Relaxed point defects in La5Si4 (P41212)

Each is one defect in a periodic cell, named by the atoms that it adds and removes. Nearby atoms may have rearranged, and its site needn't be the most stable one. Unless it was free, the lattice is the bulk crystal's, which may come from another functional.

One interstitial N atom (La20NSi16, net moment 6.1 μB), relaxed in r2SCAN with the lattice free:
37
Lattice="8.0579 -0.028 0.0119 8.0299 8.0303 0.0291 16.0825 16.0933 15.7097" pbc="T T T"
Si 6.5 1.377 0.753
Si 9.753 4.646 0.926
La 12.149 7.058 0.857
La 4.202 3.024 1.975
La 7.869 6.993 1.971
Si 10.355 8.678 3.015
La 15.992 11.072 3.129
Si 5.588 5.413 3.258
La 10.52 5.574 3.962
Si 10.658 10.493 4.636
La 13.031 8.127 4.784
Si 7.412 5.709 4.867
La 9.055 8.226 5.918
La 13.071 11.844 5.931
Si 19.432 14.343 6.962
La 17.025 11.916 7.067
Si 14.682 9.552 7.222
La 22.526 14.468 7.872
Si 17.591 14.626 8.577
Si 14.378 11.387 8.809
La 19.949 16.917 8.84
La 19.911 13.105 9.834
La 24.371 17.011 9.862
N 18.111 15.04 10.257
Si 21.876 15.433 10.902
La 16.257 13.14 10.958
Si 26.559 18.783 11.132
La 21.655 18.545 11.815
La 18.986 15.871 12.363
Si 21.498 13.62 12.483
Si 24.759 18.417 12.733
La 23.071 15.906 13.799
La 27.196 20.236 13.825
Si 20.797 17.826 14.843
La 23.183 20.185 14.885
Si 25.489 22.521 14.968
La 17.671 17.59 15.661
